Relaxed structures from a DFT study of the reaction SbH3(g) → SbH2* + H* (dissociative adsorption) at two neighbouring rebonded atoms at a step's foot (bare Si and bare Si) on otherwise H-covered Si(001)-2×1 with rebonded SB steps

They can include metastable forms and reference structures, such as a clean host or a free molecule. Learned potentials proposed many of the starting structures, and made any amorphous part.

A slab (H93SbSi204), relaxed in r2SCAN+rVV10 with the first 128 atoms held:
298
Lattice="15.3748 0 0 0 30.7495 0 0 0 25" pbc="T T F"
H 1.922 0.789 6
H 5.766 0.789 6
H 9.609 0.789 6
H 13.453 0.789 6
H 1.922 3.055 6
H 5.766 3.055 6
H 9.609 3.055 6
H 13.453 3.055 6
H 1.922 4.633 6
H 5.766 4.633 6
H 9.609 4.633 6
H 13.453 4.633 6
H 1.922 6.899 6
H 5.766 6.899 6
H 9.609 6.899 6
H 13.453 6.899 6
H 1.922 8.476 6
H 5.766 8.476 6
H 9.609 8.476 6
H 13.453 8.476 6
H 1.922 10.742 6
H 5.766 10.742 6
H 9.609 10.742 6
H 13.453 10.742 6
H 1.922 12.32 6
H 5.766 12.32 6
H 9.609 12.32 6
H 13.453 12.32 6
H 1.922 14.586 6
H 5.766 14.586 6
H 9.609 14.586 6
H 13.453 14.586 6
H 1.922 16.164 6
H 5.766 16.164 6
H 9.609 16.164 6
H 13.453 16.164 6
H 1.922 18.43 6
H 5.766 18.43 6
H 9.609 18.43 6
H 13.453 18.43 6
H 1.922 20.007 6
H 5.766 20.007 6
H 9.609 20.007 6
H 13.453 20.007 6
H 1.922 22.273 6
H 5.766 22.273 6
H 9.609 22.273 6
H 13.453 22.273 6
H 1.922 23.851 6
H 5.766 23.851 6
H 9.609 23.851 6
H 13.453 23.851 6
H 1.922 26.117 6
H 5.766 26.117 6
H 9.609 26.117 6
H 13.453 26.117 6
H 1.922 27.695 6
H 5.766 27.695 6
H 9.609 27.695 6
H 13.453 27.695 6
H 1.922 29.961 6
H 5.766 29.961 6
H 9.609 29.961 6
H 13.453 29.961 6
Si 1.922 1.922 6.968
Si 5.766 1.922 6.968
Si 9.609 1.922 6.968
Si 13.453 1.922 6.968
Si 1.922 5.766 6.968
Si 5.766 5.766 6.968
Si 9.609 5.766 6.968
Si 13.453 5.766 6.968
Si 1.922 9.609 6.968
Si 5.766 9.609 6.968
Si 9.609 9.609 6.968
Si 13.453 9.609 6.968
Si 1.922 13.453 6.968
Si 5.766 13.453 6.968
Si 9.609 13.453 6.968
Si 13.453 13.453 6.968
Si 1.922 17.297 6.968
Si 5.766 17.297 6.968
Si 9.609 17.297 6.968
Si 13.453 17.297 6.968
Si 1.922 21.14 6.968
Si 5.766 21.14 6.968
Si 9.609 21.14 6.968
Si 13.453 21.14 6.968
Si 1.922 24.984 6.968
Si 5.766 24.984 6.968
Si 9.609 24.984 6.968
Si 13.453 24.984 6.968
Si 1.922 28.828 6.968
Si 5.766 28.828 6.968
Si 9.609 28.828 6.968
Si 13.453 28.828 6.968
Si 0 1.922 8.327
Si 3.844 1.922 8.327
Si 7.687 1.922 8.327
Si 11.531 1.922 8.327
Si 0 5.766 8.327
Si 3.844 5.766 8.327
Si 7.687 5.766 8.327
Si 11.531 5.766 8.327
Si 0 9.609 8.327
Si 3.844 9.609 8.327
Si 7.687 9.609 8.327
Si 11.531 9.609 8.327
Si 0 13.453 8.327
Si 3.844 13.453 8.327
Si 7.687 13.453 8.327
Si 11.531 13.453 8.327
Si 0 17.297 8.327
Si 3.844 17.297 8.327
Si 7.687 17.297 8.327
Si 11.531 17.297 8.327
Si 0 21.14 8.327
Si 3.844 21.14 8.327
Si 7.687 21.14 8.327
Si 11.531 21.14 8.327
Si 0 24.984 8.327
Si 3.844 24.984 8.327
Si 7.687 24.984 8.327
Si 11.531 24.984 8.327
Si 0 28.828 8.327
Si 3.844 28.828 8.327
Si 7.687 28.828 8.327
Si 11.531 28.828 8.327
Si 0.001 3.844 9.63
Si 3.844 3.844 9.63
Si 7.689 3.844 9.631
Si 11.531 3.844 9.63
Si 3.863 11.526 9.616
Si 7.668 11.527 9.615
Si 11.55 11.527 9.615
Si 15.354 11.526 9.616
Si 3.863 26.911 9.616
Si 7.668 26.911 9.616
Si 11.551 26.911 9.616
Si 15.355 26.911 9.616
Si 3.868 15.381 9.668
Si 7.662 15.381 9.669
Si 11.556 15.381 9.668
Si 15.35 15.38 9.669
Si 3.876 19.219 9.711
Si 7.654 19.219 9.711
Si 11.564 19.219 9.711
Si 15.342 19.218 9.711
Si 3.869 23.057 9.669
Si 7.663 23.057 9.669
Si 11.556 23.057 9.669
Si 15.35 23.056 9.669
Si -0.001 7.718 9.795
Si 3.847 7.718 9.796
Si 7.687 7.718 9.795
Si 11.532 7.718 9.794
Si 3.845 30.719 9.794
Si 7.685 30.719 9.794
Si 11.533 30.719 9.794
Si 15.373 30.719 9.794
Si 1.922 3.844 10.944
Si 5.767 3.844 10.946
Si 9.61 3.846 10.946
Si 13.453 3.843 10.944
Si 1.921 11.497 10.869
Si 9.609 11.498 10.868
Si 1.922 26.94 10.869
Si 9.609 26.94 10.869
Si 5.766 11.579 10.958
Si 13.452 11.579 10.958
Si 1.921 15.381 10.953
Si 9.609 15.383 10.952
Si 1.922 19.218 11.006
Si 9.609 19.219 11.006
Si 1.922 23.056 10.953
Si 9.609 23.056 10.953
Si 5.766 26.857 10.958
Si 13.453 26.857 10.958
Si 5.765 15.429 11.071
Si 13.453 15.428 11.073
Si 5.766 23.009 11.073
Si 13.453 23.009 11.073
Si 1.922 7.758 11.235
Si 5.768 7.778 11.247
Si 9.609 7.758 11.236
Si 13.453 7.777 11.244
Si 5.765 19.219 11.174
Si 13.453 19.218 11.174
Si 1.922 30.679 11.234
Si 5.765 30.658 11.244
Si 9.61 30.678 11.233
Si 13.454 30.658 11.244
Si 1.921 13.394 12.161
Si 9.609 13.395 12.159
Si 1.922 25.043 12.161
Si 9.609 25.043 12.161
Si 5.764 13.472 12.336
Si 13.452 13.47 12.338
Si 1.922 17.269 12.304
Si 9.609 17.27 12.303
Si 1.922 21.168 12.304
Si 9.609 21.168 12.304
Si 5.766 24.966 12.338
Si 13.453 24.966 12.338
Si 1.922 2.009 12.428
Si 5.765 2.001 12.425
Si 9.61 2.008 12.426
Si 13.454 2.002 12.425
Si 1.922 5.677 12.429
Si 5.766 5.684 12.429
Si 9.608 5.679 12.437
Si 13.454 5.683 12.425
Si 1.921 9.849 12.526
Si 9.606 9.85 12.526
Si 1.922 28.588 12.525
Si 9.609 28.588 12.525
Si 5.765 9.879 12.561
Si 13.452 9.879 12.56
Si 5.765 17.273 12.555
Si 13.453 17.272 12.556
Si 5.765 21.165 12.556
Si 13.453 21.165 12.556
Si 5.765 28.557 12.559
Si 13.453 28.557 12.559
Si 3.846 2.637 13.641
Si 7.686 2.63 13.64
Si 11.534 2.633 13.64
Si 15.373 2.638 13.641
Si 3.845 5.048 13.643
Si 7.684 5.04 13.643
Si 11.535 5.042 13.64
Si 15.373 5.049 13.642
Si 0.062 13.134 13.567
Si 3.781 13.134 13.567
Si 7.748 13.14 13.564
Si 11.468 13.136 13.567
Si 0.062 25.303 13.567
Si 3.781 25.303 13.567
Si 7.75 25.303 13.567
Si 11.469 25.303 13.567
Si 0.023 10.635 13.737
Si 3.82 10.635 13.737
Si 7.71 10.644 13.735
Si 11.504 10.637 13.732
Si 0.024 27.802 13.736
Si 3.82 27.802 13.736
Si 7.711 27.802 13.736
Si 11.507 27.802 13.736
Si 0.115 17.181 13.804
Si 3.728 17.181 13.803
Si 7.803 17.183 13.803
Si 11.415 17.181 13.803
Si 0.115 21.256 13.803
Si 3.728 21.256 13.804
Si 7.803 21.257 13.803
Si 11.416 21.257 13.803
H 9.484 7.789 14.51
Si 0.711 15.067 14.9
Si 3.132 15.067 14.9
Si 8.398 15.07 14.9
Si 10.818 15.069 14.901
Si 0.712 23.369 14.9
Si 3.132 23.369 14.9
Si 8.399 23.37 14.9
Si 10.82 23.37 14.9
H -0.002 2.111 15.039
H 3.845 2.111 15.039
H 7.687 2.103 15.037
H 11.534 2.109 15.038
H 3.844 5.574 15.041
H 7.688 5.563 15.048
H 11.539 5.563 15.042
H 15.373 5.575 15.04
Si 0.714 19.218 14.98
Si 3.129 19.218 14.98
Si 8.402 19.22 14.98
Si 10.816 19.219 14.98
H 0.038 10.143 15.147
H 3.804 10.145 15.147
H 11.482 10.132 15.143
H 7.732 10.155 15.149
H 0.04 28.293 15.146
H 3.804 28.293 15.146
H 7.727 28.293 15.146
H 11.492 28.293 15.146
Sb 9.603 7.826 16.228
H 0.227 15.068 16.314
H 3.616 15.068 16.314
H 7.912 15.069 16.313
H 11.302 15.07 16.314
H 0.227 23.369 16.314
H 3.616 23.369 16.314
H 7.915 23.369 16.314
H 11.304 23.369 16.314
H 0.221 19.218 16.39
H 3.622 19.218 16.39
H 7.908 19.219 16.39
H 11.31 19.219 16.39

A slab (H93SbSi204, net moment 2 μB), relaxed in r2SCAN+rVV10 with the first 128 atoms held:
298
Lattice="15.3748 0 0 0 30.7495 0 0 0 25" pbc="T T F"
H 1.922 0.789 6
H 5.766 0.789 6
H 9.609 0.789 6
H 13.453 0.789 6
H 1.922 3.055 6
H 5.766 3.055 6
H 9.609 3.055 6
H 13.453 3.055 6
H 1.922 4.633 6
H 5.766 4.633 6
H 9.609 4.633 6
H 13.453 4.633 6
H 1.922 6.899 6
H 5.766 6.899 6
H 9.609 6.899 6
H 13.453 6.899 6
H 1.922 8.476 6
H 5.766 8.476 6
H 9.609 8.476 6
H 13.453 8.476 6
H 1.922 10.742 6
H 5.766 10.742 6
H 9.609 10.742 6
H 13.453 10.742 6
H 1.922 12.32 6
H 5.766 12.32 6
H 9.609 12.32 6
H 13.453 12.32 6
H 1.922 14.586 6
H 5.766 14.586 6
H 9.609 14.586 6
H 13.453 14.586 6
H 1.922 16.164 6
H 5.766 16.164 6
H 9.609 16.164 6
H 13.453 16.164 6
H 1.922 18.43 6
H 5.766 18.43 6
H 9.609 18.43 6
H 13.453 18.43 6
H 1.922 20.007 6
H 5.766 20.007 6
H 9.609 20.007 6
H 13.453 20.007 6
H 1.922 22.273 6
H 5.766 22.273 6
H 9.609 22.273 6
H 13.453 22.273 6
H 1.922 23.851 6
H 5.766 23.851 6
H 9.609 23.851 6
H 13.453 23.851 6
H 1.922 26.117 6
H 5.766 26.117 6
H 9.609 26.117 6
H 13.453 26.117 6
H 1.922 27.695 6
H 5.766 27.695 6
H 9.609 27.695 6
H 13.453 27.695 6
H 1.922 29.961 6
H 5.766 29.961 6
H 9.609 29.961 6
H 13.453 29.961 6
Si 1.922 1.922 6.968
Si 5.766 1.922 6.968
Si 9.609 1.922 6.968
Si 13.453 1.922 6.968
Si 1.922 5.766 6.968
Si 5.766 5.766 6.968
Si 9.609 5.766 6.968
Si 13.453 5.766 6.968
Si 1.922 9.609 6.968
Si 5.766 9.609 6.968
Si 9.609 9.609 6.968
Si 13.453 9.609 6.968
Si 1.922 13.453 6.968
Si 5.766 13.453 6.968
Si 9.609 13.453 6.968
Si 13.453 13.453 6.968
Si 1.922 17.297 6.968
Si 5.766 17.297 6.968
Si 9.609 17.297 6.968
Si 13.453 17.297 6.968
Si 1.922 21.14 6.968
Si 5.766 21.14 6.968
Si 9.609 21.14 6.968
Si 13.453 21.14 6.968
Si 1.922 24.984 6.968
Si 5.766 24.984 6.968
Si 9.609 24.984 6.968
Si 13.453 24.984 6.968
Si 1.922 28.828 6.968
Si 5.766 28.828 6.968
Si 9.609 28.828 6.968
Si 13.453 28.828 6.968
Si 0 1.922 8.327
Si 3.844 1.922 8.327
Si 7.687 1.922 8.327
Si 11.531 1.922 8.327
Si 0 5.766 8.327
Si 3.844 5.766 8.327
Si 7.687 5.766 8.327
Si 11.531 5.766 8.327
Si 0 9.609 8.327
Si 3.844 9.609 8.327
Si 7.687 9.609 8.327
Si 11.531 9.609 8.327
Si 0 13.453 8.327
Si 3.844 13.453 8.327
Si 7.687 13.453 8.327
Si 11.531 13.453 8.327
Si 0 17.297 8.327
Si 3.844 17.297 8.327
Si 7.687 17.297 8.327
Si 11.531 17.297 8.327
Si 0 21.14 8.327
Si 3.844 21.14 8.327
Si 7.687 21.14 8.327
Si 11.531 21.14 8.327
Si 0 24.984 8.327
Si 3.844 24.984 8.327
Si 7.687 24.984 8.327
Si 11.531 24.984 8.327
Si 0 28.828 8.327
Si 3.844 28.828 8.327
Si 7.687 28.828 8.327
Si 11.531 28.828 8.327
Si 0.001 3.844 9.629
Si 3.844 3.844 9.629
Si 7.689 3.844 9.63
Si 11.53 3.844 9.63
Si 3.864 11.526 9.616
Si 7.668 11.527 9.616
Si 11.55 11.527 9.616
Si 15.355 11.526 9.616
Si 3.863 26.911 9.616
Si 7.668 26.911 9.615
Si 11.551 26.91 9.616
Si 15.355 26.911 9.616
Si 3.868 15.381 9.668
Si 7.662 15.381 9.668
Si 11.556 15.381 9.668
Si 15.35 15.381 9.668
Si 3.876 19.219 9.711
Si 7.654 19.219 9.711
Si 11.564 19.219 9.711
Si 15.342 19.219 9.711
Si 3.868 23.057 9.669
Si 7.662 23.056 9.669
Si 11.556 23.057 9.669
Si 15.35 23.057 9.669
Si 3.846 7.718 9.795
Si 7.687 7.718 9.795
Si 11.531 7.718 9.796
Si 15.373 7.718 9.795
Si 3.845 30.719 9.794
Si 7.685 30.719 9.794
Si 11.533 30.718 9.794
Si 15.373 30.718 9.794
Si 1.922 3.844 10.944
Si 5.766 3.843 10.943
Si 9.609 3.846 10.948
Si 13.453 3.842 10.943
Si 1.922 11.497 10.869
Si 9.609 11.497 10.869
Si 1.922 26.939 10.869
Si 9.609 26.939 10.869
Si 5.766 11.58 10.958
Si 13.453 11.58 10.958
Si 1.922 15.381 10.953
Si 9.609 15.383 10.952
Si 1.922 19.219 11.006
Si 9.609 19.22 11.006
Si 1.922 23.056 10.953
Si 9.609 23.056 10.953
Si 5.766 26.857 10.958
Si 13.453 26.856 10.957
Si 5.765 15.429 11.072
Si 13.454 15.429 11.071
Si 5.766 23.009 11.073
Si 13.453 23.009 11.073
Si 1.922 7.758 11.235
Si 5.767 7.778 11.246
Si 9.609 7.758 11.239
Si 13.452 7.777 11.246
Si 5.766 19.219 11.174
Si 13.453 19.219 11.174
Si 1.922 30.679 11.234
Si 5.765 30.658 11.243
Si 9.609 30.677 11.232
Si 13.454 30.657 11.243
Si 1.922 13.394 12.161
Si 9.609 13.396 12.159
Si 1.922 25.043 12.161
Si 9.61 25.043 12.161
Si 5.765 13.472 12.337
Si 13.454 13.472 12.336
Si 1.922 17.269 12.304
Si 9.609 17.271 12.303
Si 1.922 21.168 12.304
Si 9.609 21.169 12.304
Si 5.766 24.966 12.338
Si 13.453 24.966 12.338
Si 1.922 2.009 12.428
Si 5.764 2.001 12.424
Si 9.609 2.006 12.425
Si 13.455 2 12.424
Si 1.922 5.677 12.429
Si 5.765 5.683 12.426
Si 9.609 5.679 12.44
Si 13.454 5.683 12.426
Si 1.922 9.85 12.526
Si 9.609 9.851 12.528
Si 1.922 28.588 12.525
Si 9.609 28.588 12.525
Si 5.767 9.88 12.561
Si 13.453 9.879 12.56
Si 5.766 17.273 12.555
Si 13.453 17.273 12.555
Si 5.765 21.165 12.556
Si 13.453 21.165 12.556
Si 5.765 28.557 12.559
Si 13.453 28.556 12.559
Si -0.001 2.637 13.641
Si 3.846 2.637 13.641
Si 7.685 2.63 13.639
Si 11.534 2.629 13.637
Si -0.001 5.047 13.642
Si 3.845 5.048 13.642
Si 7.683 5.04 13.642
Si 11.536 5.038 13.64
Si 0.062 13.134 13.567
Si 3.782 13.134 13.567
Si 7.75 13.139 13.565
Si 11.47 13.14 13.564
Si 0.063 25.303 13.567
Si 3.782 25.303 13.567
Si 7.75 25.303 13.566
Si 11.469 25.303 13.567
Si 0.024 10.636 13.737
Si 3.821 10.635 13.738
Si 7.711 10.642 13.735
Si 11.508 10.644 13.733
Si 0.024 27.801 13.736
Si 3.82 27.802 13.736
Si 7.711 27.802 13.736
Si 11.508 27.802 13.736
Si 0.116 17.181 13.803
Si 3.728 17.181 13.803
Si 7.803 17.183 13.803
Si 11.416 17.183 13.803
Si 0.116 21.257 13.804
Si 3.729 21.256 13.804
Si 7.803 21.257 13.804
Si 11.416 21.257 13.804
H 9.621 7.799 14.603
Si 0.712 15.068 14.9
Si 3.132 15.068 14.9
Si 8.399 15.07 14.9
Si 10.82 15.07 14.9
Si 0.712 23.37 14.9
Si 3.133 23.37 14.901
Si 8.399 23.37 14.9
Si 10.82 23.37 14.901
H -0.001 2.111 15.039
H 3.845 2.111 15.039
H 7.685 2.104 15.037
H 11.533 2.104 15.035
H -0.001 5.573 15.039
H 3.845 5.574 15.04
H 7.673 5.555 15.046
H 11.544 5.554 15.045
Si 0.714 19.219 14.981
Si 3.129 19.219 14.98
Si 8.402 19.22 14.98
Si 10.817 19.22 14.98
H 0.04 10.145 15.147
H 3.804 10.144 15.147
H 7.726 10.156 15.148
H 11.492 10.156 15.147
H 0.039 28.293 15.146
H 3.804 28.294 15.145
H 7.727 28.294 15.146
H 11.492 28.293 15.145
Sb 9.66 7.786 16.326
H 0.228 15.068 16.313
H 3.617 15.068 16.313
H 7.915 15.07 16.313
H 11.304 15.069 16.313
H 0.228 23.369 16.314
H 3.617 23.369 16.314
H 7.915 23.37 16.313
H 11.304 23.37 16.314
H 0.222 19.219 16.391
H 3.622 19.218 16.39
H 7.909 19.22 16.39
H 11.31 19.22 16.39

A slab (H93SbSi204), relaxed in r2SCAN+rVV10 with the first 128 atoms held:
298
Lattice="15.3748 0 0 0 30.7495 0 0 0 25" pbc="T T F"
H 1.922 0.789 6
H 5.766 0.789 6
H 9.609 0.789 6
H 13.453 0.789 6
H 1.922 3.055 6
H 5.766 3.055 6
H 9.609 3.055 6
H 13.453 3.055 6
H 1.922 4.633 6
H 5.766 4.633 6
H 9.609 4.633 6
H 13.453 4.633 6
H 1.922 6.899 6
H 5.766 6.899 6
H 9.609 6.899 6
H 13.453 6.899 6
H 1.922 8.476 6
H 5.766 8.476 6
H 9.609 8.476 6
H 13.453 8.476 6
H 1.922 10.742 6
H 5.766 10.742 6
H 9.609 10.742 6
H 13.453 10.742 6
H 1.922 12.32 6
H 5.766 12.32 6
H 9.609 12.32 6
H 13.453 12.32 6
H 1.922 14.586 6
H 5.766 14.586 6
H 9.609 14.586 6
H 13.453 14.586 6
H 1.922 16.164 6
H 5.766 16.164 6
H 9.609 16.164 6
H 13.453 16.164 6
H 1.922 18.43 6
H 5.766 18.43 6
H 9.609 18.43 6
H 13.453 18.43 6
H 1.922 20.007 6
H 5.766 20.007 6
H 9.609 20.007 6
H 13.453 20.007 6
H 1.922 22.273 6
H 5.766 22.273 6
H 9.609 22.273 6
H 13.453 22.273 6
H 1.922 23.851 6
H 5.766 23.851 6
H 9.609 23.851 6
H 13.453 23.851 6
H 1.922 26.117 6
H 5.766 26.117 6
H 9.609 26.117 6
H 13.453 26.117 6
H 1.922 27.695 6
H 5.766 27.695 6
H 9.609 27.695 6
H 13.453 27.695 6
H 1.922 29.961 6
H 5.766 29.961 6
H 9.609 29.961 6
H 13.453 29.961 6
Si 1.922 1.922 6.968
Si 5.766 1.922 6.968
Si 9.609 1.922 6.968
Si 13.453 1.922 6.968
Si 1.922 5.766 6.968
Si 5.766 5.766 6.968
Si 9.609 5.766 6.968
Si 13.453 5.766 6.968
Si 1.922 9.609 6.968
Si 5.766 9.609 6.968
Si 9.609 9.609 6.968
Si 13.453 9.609 6.968
Si 1.922 13.453 6.968
Si 5.766 13.453 6.968
Si 9.609 13.453 6.968
Si 13.453 13.453 6.968
Si 1.922 17.297 6.968
Si 5.766 17.297 6.968
Si 9.609 17.297 6.968
Si 13.453 17.297 6.968
Si 1.922 21.14 6.968
Si 5.766 21.14 6.968
Si 9.609 21.14 6.968
Si 13.453 21.14 6.968
Si 1.922 24.984 6.968
Si 5.766 24.984 6.968
Si 9.609 24.984 6.968
Si 13.453 24.984 6.968
Si 1.922 28.828 6.968
Si 5.766 28.828 6.968
Si 9.609 28.828 6.968
Si 13.453 28.828 6.968
Si 0 1.922 8.327
Si 3.844 1.922 8.327
Si 7.687 1.922 8.327
Si 11.531 1.922 8.327
Si 0 5.766 8.327
Si 3.844 5.766 8.327
Si 7.687 5.766 8.327
Si 11.531 5.766 8.327
Si 0 9.609 8.327
Si 3.844 9.609 8.327
Si 7.687 9.609 8.327
Si 11.531 9.609 8.327
Si 0 13.453 8.327
Si 3.844 13.453 8.327
Si 7.687 13.453 8.327
Si 11.531 13.453 8.327
Si 0 17.297 8.327
Si 3.844 17.297 8.327
Si 7.687 17.297 8.327
Si 11.531 17.297 8.327
Si 0 21.14 8.327
Si 3.844 21.14 8.327
Si 7.687 21.14 8.327
Si 11.531 21.14 8.327
Si 0 24.984 8.327
Si 3.844 24.984 8.327
Si 7.687 24.984 8.327
Si 11.531 24.984 8.327
Si 0 28.828 8.327
Si 3.844 28.828 8.327
Si 7.687 28.828 8.327
Si 11.531 28.828 8.327
Si 0.002 3.844 9.63
Si 3.845 3.844 9.63
Si 7.687 3.844 9.63
Si 11.533 3.843 9.629
Si 3.864 11.527 9.616
Si 7.665 11.526 9.616
Si 11.549 11.525 9.619
Si 15.353 11.527 9.615
Si 3.863 26.911 9.616
Si 7.668 26.91 9.616
Si 11.551 26.91 9.616
Si 15.355 26.911 9.616
Si 3.868 15.381 9.668
Si 7.661 15.381 9.667
Si 11.556 15.38 9.669
Si 15.35 15.381 9.667
Si 3.876 19.219 9.71
Si 7.654 19.219 9.71
Si 11.564 19.218 9.711
Si 15.342 19.219 9.71
Si 3.868 23.057 9.669
Si 7.662 23.057 9.669
Si 11.556 23.057 9.669
Si 15.35 23.057 9.669
Si -0.001 7.717 9.794
Si 3.848 7.718 9.796
Si 7.683 7.718 9.796
Si 11.533 7.718 9.794
Si 3.845 30.718 9.793
Si 7.686 30.718 9.794
Si 11.534 30.718 9.793
Si 15.373 30.719 9.794
Si 1.923 3.844 10.945
Si 5.766 3.846 10.948
Si 9.611 3.841 10.941
Si 13.454 3.843 10.944
Si 1.92 11.499 10.865
Si 9.608 11.495 10.872
Si 1.922 26.94 10.869
Si 9.609 26.939 10.869
Si 5.764 11.577 10.961
Si 13.45 11.577 10.962
Si 1.921 15.382 10.952
Si 9.608 15.384 10.951
Si 1.922 19.219 11.006
Si 9.609 19.219 11.006
Si 1.922 23.056 10.953
Si 9.609 23.056 10.952
Si 5.766 26.857 10.957
Si 13.453 26.857 10.958
Si 5.765 15.429 11.072
Si 13.454 15.429 11.072
Si 5.765 23.009 11.073
Si 13.453 23.009 11.073
Si 1.923 7.758 11.234
Si 9.609 7.756 11.233
Si 13.453 7.775 11.244
Si 5.765 19.219 11.174
Si 13.453 19.219 11.174
Si 1.922 30.678 11.233
Si 5.765 30.657 11.243
Si 9.611 30.676 11.231
Si 13.454 30.658 11.245
Si 5.766 7.779 11.253
Si 1.92 13.395 12.158
Si 9.603 13.397 12.158
Si 1.922 25.043 12.161
Si 9.609 25.043 12.161
Si 5.764 13.472 12.336
Si 13.459 13.472 12.338
Si 1.921 17.27 12.304
Si 9.608 17.27 12.303
Si 1.922 21.168 12.304
Si 9.609 21.168 12.304
Si 5.766 24.966 12.338
Si 13.453 24.966 12.338
Si 1.922 2.008 12.427
Si 5.764 1.999 12.423
Si 9.613 2.005 12.424
Si 13.454 2.002 12.426
Si 1.924 5.678 12.43
Si 5.767 5.685 12.437
Si 9.613 5.674 12.425
Si 13.454 5.682 12.427
Si 9.609 9.841 12.529
Si 1.922 9.851 12.52
Si 1.922 28.588 12.525
Si 9.61 28.587 12.525
Si 5.763 9.88 12.569
Si 13.455 9.87 12.563
Si 5.765 17.273 12.555
Si 13.453 17.273 12.556
Si 5.765 21.165 12.555
Si 13.453 21.165 12.556
Si 5.765 28.557 12.559
Si 13.453 28.557 12.559
Si 0 2.637 13.641
Si 3.846 2.633 13.641
Si 7.688 2.624 13.634
Si 11.533 2.636 13.641
Si 0 5.048 13.642
Si 3.845 5.044 13.646
Si 7.693 5.031 13.633
Si 11.534 5.047 13.642
Si 0.065 13.132 13.568
Si 3.779 13.137 13.563
Si 7.747 13.14 13.567
Si 11.468 13.149 13.558
Si 0.062 25.303 13.567
Si 3.781 25.303 13.567
Si 7.75 25.303 13.567
Si 11.469 25.303 13.567
Si 0.027 10.633 13.736
Si 3.813 10.641 13.735
Si 7.712 10.642 13.733
Si 11.509 10.654 13.702
Si 0.024 27.802 13.736
Si 3.82 27.802 13.736
Si 7.711 27.802 13.736
Si 11.508 27.802 13.736
Si 0.115 17.181 13.804
Si 3.728 17.182 13.803
Si 7.802 17.183 13.803
Si 11.415 17.184 13.803
Si 0.115 21.256 13.803
Si 3.728 21.257 13.803
Si 7.803 21.258 13.803
Si 11.415 21.257 13.803
H 5.812 7.851 14.869
Si 0.712 15.067 14.901
Si 3.132 15.068 14.899
Si 8.398 15.072 14.901
Si 10.819 15.073 14.901
Si 0.711 23.37 14.9
Si 3.132 23.37 14.9
Si 8.399 23.37 14.9
Si 10.82 23.37 14.9
H 0 2.111 15.039
H 3.845 2.105 15.038
H 7.69 2.103 15.034
H 11.531 2.109 15.038
H 7.715 5.532 15.04
H 0 5.574 15.04
H 3.839 5.563 15.048
H 11.529 5.574 15.039
Si 0.714 19.219 14.98
Si 3.129 19.219 14.98
Si 8.402 19.221 14.98
Si 10.816 19.221 14.98
H 0.047 10.142 15.146
H 3.775 10.158 15.145
H 7.737 10.155 15.148
H 0.04 28.293 15.146
H 3.804 28.293 15.146
H 7.727 28.294 15.145
H 11.491 28.293 15.146
H 0.228 15.068 16.314
H 3.617 15.068 16.312
H 7.913 15.071 16.314
H 11.306 15.07 16.313
H 0.227 23.369 16.314
H 3.616 23.369 16.314
H 7.914 23.37 16.314
H 11.304 23.37 16.314
H 0.221 19.219 16.39
H 3.622 19.219 16.39
H 7.908 19.22 16.39
H 11.31 19.22 16.39
Sb 6.311 7.803 16.514
H 5.463 9.265 16.813
